Relaxed surfaces of NaTaSO6 (I4/mcm)

Miller indices refer to the conventional cell with roughly a = 16.0 Å, c = 7.3 Å. A slab's termination, or an adsorbate's site, needn't be the most stable one. Unless it was free, the lattice is the bulk crystal's, which may come from another functional.

A (110) slab (8 Na, 48 O, 8 S and 8 Ta atoms), relaxed in r2SCAN with the first 36 atoms held:
72
Lattice="7.3559 0 0 3.678 11.4699 0 0 0 26.5863" pbc="T T F"
O 2.451 1.865 11.286
O 4.905 1.865 11.286
O 4.905 9.605 11.286
O 9.807 9.605 11.286
Ta 1.839 3.832 11.39
Ta 5.517 3.832 11.39
O 5.874 5.735 11.434
O 8.838 5.735 11.434
Ta 5.517 7.638 11.39
Ta 9.195 7.638 11.39
O 7.356 0.108 11.787
O 7.356 3.353 11.763
O 7.356 8.117 11.763
O 7.356 11.362 11.787
Na 1.839 0 13.293
Na 5.517 0 13.293
O 2.196 3.876 13.293
O 5.16 3.876 13.293
Na 3.678 5.735 13.293
Na 7.356 5.735 13.293
O 5.16 7.594 13.293
O 9.552 7.594 13.293
O 7.356 0.108 14.799
O 7.356 3.353 14.823
O 7.356 8.117 14.823
O 7.356 11.362 14.799
Ta 1.839 3.832 15.196
Ta 5.517 3.832 15.196
O 5.874 5.735 15.152
O 8.838 5.735 15.152
Ta 5.517 7.638 15.196
Ta 9.195 7.638 15.196
O 2.451 1.865 15.3
O 4.905 1.865 15.3
O 4.905 9.605 15.3
O 9.807 9.605 15.3
O 7.356 3.878 7.391
O 7.356 7.592 7.391
Na 1.839 0 8.47
Na 5.517 0 8.47
O 7.356 1.719 8.539
O 7.356 9.751 8.539
S 7.356 3.185 8.629
S 7.356 8.285 8.629
O 3.678 0.836 9.512
O 1.224 3.596 9.458
O 6.132 3.596 9.458
O 6.132 7.874 9.458
O 8.579 7.874 9.458
O 3.678 10.634 9.512
S 3.678 1.07 10.945
O 3.678 4.184 10.92
O 3.678 7.285 10.92
S 3.678 10.4 10.945
S 3.678 1.03 15.708
O 3.678 4.221 15.727
O 3.678 7.249 15.727
S 3.678 10.44 15.708
O 3.678 0.797 17.105
O 3.678 10.672 17.105
O 6.127 3.853 17.202
O 8.585 3.853 17.202
O 6.127 7.616 17.202
O 8.585 7.616 17.202
S 7.356 3.363 17.996
S 7.356 8.107 17.996
O 7.356 1.961 18.166
O 7.356 9.508 18.166
Na 5.725 5.735 18.615
Na 8.986 5.735 18.615
O 7.356 4.208 19.198
O 7.356 7.262 19.198

A (001) slab (24 Na, 144 O, 24 S and 24 Ta atoms), relaxed in r2SCAN with the first 72 atoms held:
216
Lattice="16.2209 0 0 0 16.2209 0 0 0 24.7073" pbc="T T F"
O 3.955 1.317 11.128
O 14.904 3.955 11.128
O 6.793 4.155 11.128
O 12.065 6.793 11.128
O 4.155 9.427 11.128
O 9.427 12.065 11.128
O 1.317 12.266 11.128
O 12.266 14.904 11.128
O 6.796 1.315 11.383
O 14.906 6.796 11.383
O 1.315 9.425 11.383
O 9.425 14.906 11.383
Na 0 0 11.74
Ta 5.419 0 11.74
Ta 10.801 0 11.74
Ta 8.11 2.691 11.74
Na 4.055 4.055 11.74
Na 12.166 4.055 11.74
Ta 0 5.419 11.74
Ta 2.691 8.11 11.74
Na 8.11 8.11 11.74
Ta 13.53 8.11 11.74
Ta 0 10.801 11.74
Na 4.055 12.166 11.74
Na 12.166 12.166 11.74
Ta 8.11 13.53 11.74
O 9.425 1.315 12.098
O 1.315 6.796 12.098
O 14.906 9.425 12.098
O 6.796 14.906 12.098
O 12.266 1.317 12.353
O 1.317 3.955 12.353
O 9.427 4.155 12.353
O 4.155 6.793 12.353
O 12.065 9.427 12.353
O 6.793 12.065 12.353
O 14.904 12.266 12.353
O 3.955 14.904 12.353
Na 8.11 0 13.579
O 5.344 0.602 13.579
O 14.303 0.819 13.579
S 13.116 1.629 13.579
O 0.819 1.918 13.579
O 7.508 2.766 13.579
O 3.067 2.914 13.579
S 1.629 3.105 13.579
O 13.307 3.067 13.579
O 5.197 5.044 13.579
S 9.74 5.005 13.579
O 11.177 5.197 13.579
O 15.619 5.344 13.579
O 8.929 6.192 13.579
S 5.005 6.481 13.579
O 6.192 7.292 13.579
O 13.455 7.508 13.579
Na 0 8.11 13.579
O 2.766 8.713 13.579
O 10.029 8.929 13.579
S 11.216 9.74 13.579
O 7.292 10.029 13.579
O 0.602 10.877 13.579
O 5.044 11.024 13.579
S 6.481 11.216 13.579
O 11.024 11.177 13.579
S 14.592 13.116 13.579
O 2.914 13.154 13.579
O 13.154 13.307 13.579
O 8.713 13.455 13.579
O 15.402 14.303 13.579
S 3.105 14.592 13.579
O 1.918 15.402 13.579
O 10.877 15.619 13.579
O 11.615 1.014 7.011
O 9.125 3.504 7.011
O 1.014 4.606 7.011
O 3.504 7.096 7.011
O 12.717 9.125 7.011
O 15.207 11.615 7.011
O 7.096 12.717 7.011
O 4.606 15.207 7.011
O 6.451 1.659 7.486
O 14.562 6.451 7.486
O 1.659 9.77 7.486
O 9.77 14.562 7.486
Na 11.413 3.302 7.969
Na 3.302 4.808 7.969
Na 12.919 11.413 7.969
Na 4.808 12.919 7.969
Ta 5.515 0.042 8.071
O 9.057 0.947 8.091
Ta 8.069 2.595 8.071
Ta 16.179 5.515 8.071
O 0.947 7.163 8.091
Ta 13.625 8.069 8.071
Ta 2.595 8.152 8.071
O 15.274 9.057 8.091
Ta 0.042 10.706 8.071
Ta 8.152 13.625 8.071
O 7.163 15.274 8.091
Ta 10.706 16.179 8.071
O 3.897 1.246 8.685
O 14.975 3.897 8.685
O 6.864 4.213 8.685
O 12.008 6.864 8.685
O 4.213 9.357 8.685
O 9.357 12.008 8.685
O 1.246 12.324 8.685
O 12.324 14.975 8.685
Na 0 0 8.833
Na 8.11 8.11 8.833
O 10.856 0.561 9.934
S 3.104 1.643 9.893
O 8.672 2.746 9.934
O 13.136 2.934 9.869
O 2.934 3.085 9.869
S 14.578 3.104 9.893
S 6.468 5.007 9.893
O 11.045 5.026 9.869
O 5.026 5.176 9.869
O 0.561 5.365 9.934
S 11.214 6.468 9.893
O 2.746 7.549 9.934
O 13.475 8.672 9.934
S 5.007 9.753 9.893
O 15.66 10.856 9.934
O 11.195 11.045 9.869
O 5.176 11.195 9.869
S 9.753 11.214 9.893
S 1.643 13.117 9.893
O 13.287 13.136 9.869
O 3.085 13.287 9.869
O 7.549 13.475 9.934
S 13.117 14.578 9.893
O 5.365 15.66 9.934
Na 8.11 0 9.982
O 1.878 0.879 9.969
O 15.342 1.878 9.969
O 7.231 6.233 9.969
O 9.988 7.231 9.969
Na 0 8.11 9.982
O 6.233 8.99 9.969
O 8.99 9.988 9.969
O 0.879 14.343 9.969
O 14.343 15.342 9.969
O 12.242 1.318 14.801
O 1.318 3.979 14.801
O 9.428 4.131 14.801
O 4.131 6.793 14.801
O 12.09 9.428 14.801
O 6.793 12.09 14.801
O 14.903 12.242 14.801
O 3.979 14.903 14.801
Ta 5.395 0.027 15.371
O 9.516 1.406 15.44
Ta 8.083 2.715 15.371
Na 4.379 3.731 15.369
Na 12.49 4.379 15.369
Ta 16.194 5.395 15.371
O 1.406 6.705 15.44
Ta 2.715 8.137 15.371
Ta 13.506 8.083 15.371
O 14.815 9.516 15.44
Ta 0.027 10.826 15.371
Na 3.731 11.842 15.369
Na 11.842 12.49 15.369
Ta 8.137 13.506 15.371
O 6.705 14.815 15.44
Ta 10.826 16.194 15.371
O 6.875 1.236 15.794
O 14.985 6.875 15.794
O 1.236 9.346 15.794
O 9.346 14.985 15.794
O 4.012 1.409 16
O 14.811 4.012 16
O 6.701 4.099 16
O 12.122 6.701 16
O 4.099 9.52 16
O 9.52 12.122 16
O 1.409 12.209 16
O 12.209 14.811 16
Na 0 0 17.154
Na 8.11 8.11 17.154
O 11.436 0.329 17.307
O 8.44 3.326 17.307
O 0.329 4.785 17.307
O 3.326 7.781 17.307
O 12.895 8.44 17.307
O 15.892 11.436 17.307
O 7.781 12.895 17.307
O 4.785 15.892 17.307
O 2.385 0.197 17.383
S 3.692 0.784 17.418
O 16.024 2.385 17.383
S 15.437 3.692 17.418
S 7.327 4.419 17.418
O 7.913 5.726 17.383
S 11.802 7.327 17.418
O 10.495 7.913 17.383
O 5.726 8.307 17.383
S 4.419 8.894 17.418
O 8.307 10.495 17.383
S 8.894 11.802 17.418
S 0.784 12.529 17.418
O 0.197 13.836 17.383
S 12.529 15.437 17.418
O 13.836 16.024 17.383
Na 8.11 0 17.546
Na 0 8.11 17.546
O 4.005 1.714 18.445
O 14.507 4.005 18.445
O 6.396 4.106 18.445
O 12.115 6.396 18.445
O 4.106 9.825 18.445
O 9.825 12.115 18.445
O 1.714 12.216 18.445
O 12.216 14.507 18.445

A (112) slab (24 Na, 144 O, 24 S and 24 Ta atoms), relaxed in r2SCAN with the first 91 atoms held:
216
Lattice="12.0452 0 0 0 22.9398 0 0 0 27.2047" pbc="T T F"
Ta 7.835 3.832 11.566
Ta 7.835 7.638 11.566
O 1.843 12.248 11.576
O 9.894 15.198 11.584
Ta 7.835 15.302 11.566
Ta 7.835 19.108 11.566
O 9.894 19.212 11.584
O 1.843 22.162 11.576
O 7.684 5.735 11.893
S 3.188 12.514 12.008
O 3.193 15.675 12.009
O 3.193 18.735 12.009
S 3.188 21.896 12.008
O 7.747 13.335 12.181
O 7.747 21.075 12.181
O 4.027 0.108 12.277
O 4.004 3.353 12.269
O 4.004 8.117 12.269
O 4.027 11.362 12.277
Na 11.484 0 12.736
O 1.402 3.728 12.723
Na 5.461 5.735 12.736
Na 11.484 5.735 12.736
O 1.402 7.742 12.723
Na 11.484 11.47 12.736
Na 5.461 17.205 12.736
Na 11.484 17.205 12.736
O 9.52 3.728 12.75
O 9.52 7.742 12.75
O 6.895 0.108 13.196
O 6.918 3.353 13.204
O 6.918 8.117 13.204
O 6.895 11.362 13.196
O 3.175 13.335 13.292
O 3.175 21.075 13.292
S 7.734 12.514 13.465
O 7.729 15.675 13.464
O 7.729 18.735 13.464
S 7.734 21.896 13.465
O 3.238 5.735 13.58
Ta 3.088 3.832 13.907
Ta 3.088 7.638 13.907
O 9.079 12.248 13.897
O 1.028 15.198 13.889
Ta 3.088 15.302 13.907
Ta 3.088 19.108 13.907
O 1.028 19.212 13.889
O 9.079 22.162 13.897
O 5.009 15.346 14.147
O 5.009 19.064 14.147
S 9.928 3.348 14.169
S 9.928 8.122 14.169
O 10.182 1.935 14.25
O 10.182 9.535 14.25
O 3.02 17.205 14.26
Na 4.9 0 14.488
O 2.801 1.865 14.458
O 11.025 4.229 14.521
O 11.025 7.241 14.521
O 2.801 9.605 14.458
Na 4.9 11.47 14.488
O 6.998 13.335 14.517
O 10.819 15.699 14.455
O 10.819 18.711 14.455
O 6.998 21.075 14.517
O 6.779 5.735 14.715
O 11.663 13.405 14.725
O 11.663 21.005 14.725
O 4.79 3.876 14.828
O 4.79 7.594 14.828
S 11.916 14.818 14.806
S 11.916 19.592 14.806
O 0.72 0.778 15.079
O 8.771 3.728 15.086
Ta 6.711 3.832 15.069
Ta 6.711 7.638 15.069
O 8.771 7.742 15.086
O 0.72 10.692 15.079
Ta 6.711 15.302 15.069
Ta 6.711 19.108 15.069
O 6.561 17.205 15.395
S 2.065 1.044 15.51
O 2.07 4.205 15.512
O 2.07 7.265 15.512
S 2.065 10.426 15.51
O 6.624 1.865 15.684
O 6.624 9.605 15.684
O 2.904 11.578 15.779
O 2.881 14.823 15.772
O 2.881 19.587 15.772
O 2.904 22.832 15.779
O 4.864 1.723 7.309
O 4.864 9.747 7.309
O 1.892 15.429 7.325
O 1.892 18.98 7.325
Na 4.849 5.735 7.662
O 2.519 1.773 8.048
O 2.519 9.696 8.048
S 3.883 2.2 8.216
S 3.883 9.27 8.216
O 3.952 3.756 8.345
O 3.952 7.714 8.345
O 1.967 13.207 8.351
S 2.375 14.584 8.382
S 2.375 19.826 8.382
O 1.967 21.203 8.351
O 8.302 1.797 8.485
O 8.302 9.673 8.485
O 3.933 14.67 8.511
O 3.933 19.74 8.511
Na 0.785 17.205 8.588
Na 9.043 17.205 8.864
O 10.815 15.747 9.376
O 10.815 18.662 9.376
Na 1.26 0.236 9.458
Na 0.721 5.735 9.519
Na 1.26 11.234 9.458
O 4.285 1.911 9.712
S 8.953 2.091 9.721
S 8.953 9.379 9.721
O 4.285 9.559 9.712
O 8.652 14.7 9.704
O 2.066 15.247 9.734
O 2.066 19.163 9.734
O 8.652 19.71 9.704
O 9.025 3.648 9.933
O 9.025 7.821 9.933
O 10.225 1.488 9.984
O 10.225 9.982 9.984
O 4.282 17.205 10.01
O 10.743 13.411 10.123
S 10.144 14.703 10.139
S 10.144 19.707 10.139
O 10.743 20.999 10.123
O 4.147 5.735 10.319
O 2.14 3.85 10.4
O 2.14 7.62 10.4
Ta 4.101 15.334 10.427
Ta 4.101 19.076 10.427
Ta 4.244 3.802 10.489
Ta 4.244 7.668 10.489
O 6.121 3.902 10.592
O 6.121 7.568 10.592
O 7.985 1.836 10.925
O 7.985 9.634 10.925
O 3.917 13.337 10.947
O 3.917 21.072 10.947
O 11.906 4.171 10.954
O 11.906 7.299 10.954
O 5.989 15.256 10.962
O 5.989 19.154 10.962
Na 6.002 0.608 11.148
Na 6.002 10.862 11.148
O 7.95 17.205 11.093
O 0.862 1.932 11.179
O 0.862 9.538 11.179
S 1.009 3.357 11.318
S 1.009 8.113 11.318
O 8.378 15.224 16.145
O 8.378 19.186 16.145
Na 9.897 11.658 16.177
O 0.323 15.206 16.187
Na 4.391 17.205 16.203
O 0.323 19.203 16.187
Na 9.897 22.752 16.177
Na 4.525 5.735 16.301
O 5.797 14.849 16.642
O 5.797 19.561 16.642
O 5.767 11.586 16.721
O 5.767 22.824 16.721
O 2.038 1.889 16.755
O 2.038 9.581 16.755
Na 11.047 17.205 16.786
O 6.587 4.182 16.906
O 6.587 7.288 16.906
S 6.641 1.024 16.974
S 6.641 10.446 16.974
O 8.017 0.715 17.251
O 8.017 10.755 17.251
Ta 2.107 3.861 17.472
Ta 2.107 7.609 17.472
O 9.191 13.392 17.474
Ta 2.061 15.389 17.458
Ta 2.061 19.021 17.458
O 9.191 21.018 17.474
O 2.557 5.735 17.565
S 8.859 14.787 17.561
S 8.859 19.623 17.561
O 1.359 17.205 17.81
O 9.919 15.669 17.943
O 9.919 18.74 17.943
O 6.022 1.854 18.046
O 6.022 9.616 18.046
O 3.829 15.858 17.976
O 3.829 18.552 17.976
Na 3.833 12.493 18.245
Na 3.833 21.917 18.245
O 0.588 3.908 18.358
O 0.588 7.562 18.358
O 3.65 3.381 18.494
O 5.189 5.735 18.53
O 3.65 8.089 18.494
O 1.817 13.991 18.475
O 7.674 15.011 18.463
Ta 5.644 15.384 18.546
Ta 5.644 19.025 18.546
O 7.674 19.399 18.463
O 1.817 20.419 18.475
Ta 5.545 3.84 18.61
Ta 5.545 7.629 18.61
Na 11.523 5.735 18.962
O 5.894 17.205 19.202
O 5.17 14.042 19.554
O 5.17 20.368 19.554
O 6.3 3.694 20.149
O 6.3 7.776 20.149

A (112) slab (40 Na, 240 O, 40 S and 40 Ta atoms), relaxed in r2SCAN with the first 91 atoms held:
360
Lattice="12.0452 0 0 0 22.9398 0 0 0 34.2093" pbc="T T F"
O 0.72 0.778 15.079
O 8.771 3.728 15.086
Ta 6.711 3.832 15.069
Ta 6.711 7.638 15.069
O 8.771 7.742 15.086
O 0.72 10.692 15.079
Ta 6.711 15.302 15.069
Ta 6.711 19.108 15.069
O 6.561 17.205 15.395
S 2.065 1.044 15.51
O 2.07 4.205 15.512
O 2.07 7.265 15.512
S 2.065 10.426 15.51
O 6.624 1.865 15.684
O 6.624 9.605 15.684
O 2.904 11.578 15.779
O 2.881 14.823 15.772
O 2.881 19.587 15.772
O 2.904 22.832 15.779
Na 10.361 0 16.239
Na 4.338 5.735 16.239
Na 10.361 5.735 16.239
Na 10.361 11.47 16.239
O 0.279 15.198 16.225
Na 4.338 17.205 16.239
Na 10.361 17.205 16.239
O 0.279 19.212 16.225
O 8.397 15.198 16.252
O 8.397 19.212 16.252
O 5.772 11.578 16.699
O 5.795 14.823 16.706
O 5.795 19.587 16.706
O 5.772 22.832 16.699
O 2.052 1.865 16.794
O 2.052 9.605 16.794
S 6.611 1.044 16.968
O 6.606 4.205 16.966
O 6.606 7.265 16.966
S 6.611 10.426 16.968
O 2.115 17.205 17.082
O 7.956 0.778 17.399
O 11.95 3.728 17.392
Ta 1.965 3.832 17.409
Ta 1.965 7.638 17.409
O 11.95 7.742 17.392
O 7.956 10.692 17.399
Ta 1.965 15.302 17.409
Ta 1.965 19.108 17.409
O 3.886 3.876 17.65
O 3.886 7.594 17.65
S 8.805 14.818 17.671
S 8.805 19.592 17.671
O 1.897 5.735 17.762
O 9.059 13.405 17.752
O 9.059 21.005 17.752
Na 3.776 0 17.99
O 5.875 1.865 18.02
O 9.696 4.229 17.957
O 9.696 7.241 17.957
O 5.875 9.605 18.02
Na 3.776 11.47 17.99
O 1.678 13.335 17.96
O 9.902 15.699 18.023
O 9.902 18.711 18.023
O 1.678 21.075 17.96
O 10.54 1.935 18.227
O 10.54 9.535 18.227
O 5.656 17.205 18.217
S 10.793 3.348 18.309
S 10.793 8.122 18.309
O 3.667 15.346 18.33
O 3.667 19.064 18.33
Ta 5.588 3.832 18.571
Ta 5.588 7.638 18.571
O 11.642 12.248 18.581
O 7.648 15.198 18.588
Ta 5.588 15.302 18.571
Ta 5.588 19.108 18.571
O 7.648 19.212 18.588
O 11.642 22.162 18.581
O 5.438 5.735 18.898
S 0.942 12.514 19.012
O 0.947 15.675 19.014
O 0.947 18.735 19.014
S 0.942 21.896 19.012
O 5.501 13.335 19.186
O 5.501 21.075 19.186
O 1.781 0.108 19.281
O 1.758 3.353 19.274
O 1.758 8.117 19.274
O 1.781 11.362 19.281
O 4.671 1.551 7.311
O 4.671 9.919 7.311
O 1.632 15.415 7.428
O 1.632 18.995 7.428
Na 4.539 5.735 7.562
O 2.363 1.732 8.145
O 2.363 9.738 8.145
S 3.743 2.119 8.224
S 3.743 9.351 8.224
O 3.874 3.674 8.262
O 3.874 7.796 8.262
O 1.73 13.192 8.448
S 2.173 14.557 8.447
S 2.173 19.852 8.447
O 1.73 21.217 8.448
O 3.728 14.617 8.466
O 3.728 19.793 8.466
O 8.378 1.429 8.698
O 8.378 10.041 8.698
Na 0.635 17.205 8.679
Na 9.058 17.205 8.722
O 10.805 15.767 9.316
O 10.805 18.643 9.316
Na 0.663 5.735 9.492
Na 0.874 0.148 9.585
Na 0.874 11.322 9.585
O 4.221 1.902 9.717
O 4.221 9.567 9.717
O 8.672 14.68 9.66
O 8.672 19.73 9.66
O 1.967 15.228 9.826
O 4.189 17.205 9.836
O 1.967 19.182 9.826
S 9.013 1.88 9.896
O 9.094 3.436 9.936
O 9.094 8.034 9.936
S 9.013 9.59 9.896
O 4.233 5.735 10.073
S 10.144 14.753 10.13
S 10.144 19.656 10.13
O 10.277 1.296 10.248
O 10.277 10.174 10.248
O 10.781 13.481 10.195
O 10.781 20.929 10.195
Ta 4.291 3.818 10.394
O 2.146 3.947 10.377
O 2.146 7.523 10.377
Ta 4.291 7.652 10.394
Ta 4.018 15.364 10.356
Ta 4.018 19.045 10.356
O 6.179 3.842 10.481
O 6.179 7.628 10.481
O 5.926 15.25 10.785
O 7.886 17.205 10.849
O 5.926 19.159 10.785
O 3.906 13.346 10.937
O 3.906 21.064 10.937
Na 5.952 0.541 11.007
O 11.911 4.177 10.97
O 11.911 7.293 10.97
Na 5.952 10.929 11.007
O 8.014 1.761 11.1
O 0.945 1.968 11.143
O 0.945 9.501 11.143
O 8.014 9.709 11.1
S 1.051 3.392 11.28
S 1.051 8.078 11.28
Ta 7.715 15.353 11.437
Ta 7.715 19.057 11.437
Ta 7.837 3.804 11.526
O 7.913 5.735 11.49
Ta 7.837 7.666 11.526
O 9.867 15.329 11.537
O 9.867 19.081 11.537
O 1.827 12.263 11.591
O 1.827 22.147 11.591
S 3.184 12.534 11.993
O 7.718 13.386 12.018
O 3.339 15.762 12.013
O 3.339 18.648 12.013
O 7.718 21.024 12.018
S 3.184 21.875 11.993
O 4.065 3.531 12.179
O 4.065 7.939 12.179
O 4.01 0.097 12.271
O 4.01 11.373 12.271
O 1.429 3.742 12.709
O 9.494 3.768 12.739
O 1.429 7.728 12.709
O 9.494 7.702 12.739
Na 10.805 17.205 12.738
Na 5.441 5.735 12.78
Na 11.432 5.735 12.752
Na 5.328 17.205 12.759
O 6.833 0.011 13.119
O 6.899 3.431 13.086
O 6.899 8.039 13.086
O 6.833 11.459 13.119
Na 11.432 0.042 13.193
Na 11.432 11.428 13.193
O 7.534 15.795 13.209
O 7.534 18.615 13.209
S 7.755 12.559 13.305
O 3.171 13.371 13.265
O 3.171 21.039 13.265
S 7.755 21.85 13.305
O 3.21 5.735 13.573
O 9.112 12.225 13.627
O 9.112 22.185 13.627
O 1.027 15.198 13.878
O 1.027 19.212 13.878
Ta 3.04 3.845 13.979
Ta 3.04 7.625 13.979
Ta 3.073 15.285 13.987
Ta 3.073 19.124 13.987
O 5.012 15.309 14.141
O 5.012 19.101 14.141
O 10.159 1.941 14.196
S 9.915 3.358 14.155
S 9.915 8.112 14.155
O 10.159 9.529 14.196
O 3.046 17.205 14.256
O 2.79 1.869 14.429
O 2.79 9.601 14.429
O 7.16 13.432 14.396
O 7.16 20.978 14.396
O 11.026 4.221 14.494
O 11.026 7.249 14.494
O 10.808 15.693 14.454
O 10.808 18.717 14.454
Na 4.91 11.52 14.55
Na 4.91 22.889 14.55
O 6.788 5.735 14.653
O 11.657 13.41 14.711
O 11.657 20.999 14.711
O 4.794 3.869 14.752
O 4.794 7.601 14.752
S 11.914 14.824 14.821
S 11.914 19.586 14.821
O 7.258 3.671 19.706
O 11.208 3.712 19.716
O 7.258 7.799 19.706
O 11.208 7.758 19.716
Na 3.301 17.205 19.849
Na 3.214 5.735 19.875
Na 9.474 17.205 19.898
O 4.653 3.396 20.14
Na 9.577 5.735 20.114
O 4.653 8.074 20.14
O 4.648 0.112 20.18
O 4.648 11.358 20.18
Na 9.356 11.48 20.233
Na 9.356 22.93 20.233
O 0.935 13.332 20.28
O 0.935 21.078 20.28
O 5.48 15.675 20.396
O 5.48 18.734 20.396
O 0.899 5.735 20.533
S 5.472 12.514 20.473
S 5.472 21.896 20.473
O 6.82 12.259 20.904
O 10.865 15.202 20.864
O 10.865 19.208 20.864
O 6.82 22.151 20.904
Ta 0.847 3.849 20.996
Ta 0.847 7.621 20.996
Ta 0.888 15.288 20.977
Ta 0.888 19.121 20.977
O 7.961 1.81 21.093
S 7.694 3.225 21.114
S 7.694 8.245 21.114
O 7.961 9.659 21.093
O 2.793 15.33 21.132
O 2.793 19.08 21.132
O 0.796 17.205 21.305
Na 2.622 0.16 21.543
O 8.771 4.089 21.507
O 8.771 7.381 21.507
Na 2.622 11.31 21.543
O 4.742 13.334 21.508
O 8.615 15.704 21.463
O 8.615 18.706 21.463
O 4.742 21.076 21.508
O 0.732 1.861 21.569
O 0.732 9.609 21.569
O 4.665 5.735 21.744
O 9.456 13.413 21.715
O 9.456 20.997 21.715
O 2.565 4.025 21.825
O 2.565 7.445 21.825
S 9.715 14.829 21.817
S 9.715 19.581 21.817
O 10.653 0.774 21.971
O 6.509 3.488 22.035
O 6.509 7.982 22.035
O 10.653 10.696 21.971
Ta 4.521 3.828 22.128
Ta 4.521 7.642 22.128
Ta 4.522 15.293 22.135
Ta 4.522 19.116 22.135
O 4.334 17.205 22.353
O 11.846 4.163 22.511
O 11.846 7.307 22.511
S 11.928 1.049 22.577
O 4.07 1.86 22.578
O 4.07 9.61 22.578
S 11.928 10.421 22.577
O 0.664 14.811 22.771
O 0.664 19.599 22.771
O 0.685 11.576 22.932
O 0.685 22.834 22.932
Na 7.483 11.739 23.164
O 6.179 15.22 23.202
O 10.16 15.206 23.204
Na 2.185 17.205 23.197
O 6.179 19.19 23.202
O 10.16 19.204 23.204
Na 7.483 22.671 23.164
Na 2.263 5.735 23.324
O 3.531 11.648 23.722
O 3.592 14.876 23.695
Na 8.759 17.205 23.741
O 3.592 19.534 23.695
O 3.531 22.762 23.722
O 11.752 1.895 23.806
O 11.752 9.575 23.806
S 4.292 1.049 23.886
S 4.292 10.421 23.886
O 4.448 4.118 23.962
O 4.448 7.352 23.962
O 5.711 0.896 24.064
O 5.711 10.574 24.064
Ta 11.88 3.865 24.49
O 0.298 5.735 24.534
Ta 11.88 7.605 24.49
Ta 11.875 15.393 24.46
Ta 11.875 19.016 24.46
O 6.856 13.378 24.599
S 6.621 14.796 24.642
S 6.621 19.614 24.642
O 6.856 21.032 24.599
O 11.182 17.205 24.828
O 3.669 1.835 24.994
O 3.669 9.635 24.994
O 7.736 15.622 24.992
O 1.601 15.863 24.983
O 1.601 18.547 24.983
O 7.736 18.787 24.992
Na 1.588 12.512 25.195
Na 1.588 21.898 25.195
O 10.383 3.94 25.41
O 10.383 7.53 25.41
O 1.393 3.412 25.494
O 2.998 5.735 25.502
O 1.393 8.058 25.494
O 11.632 14.008 25.491
O 5.449 15.126 25.524
O 5.449 19.284 25.524
O 11.632 20.402 25.491
Ta 3.298 3.825 25.61
Ta 3.298 7.645 25.61
Ta 3.394 15.404 25.601
Ta 3.394 19.006 25.601
Na 9.288 5.735 26.109
O 3.609 17.205 26.312
O 2.935 14.039 26.583
O 2.935 20.371 26.583
O 4.018 3.648 27.159
O 4.018 7.822 27.159
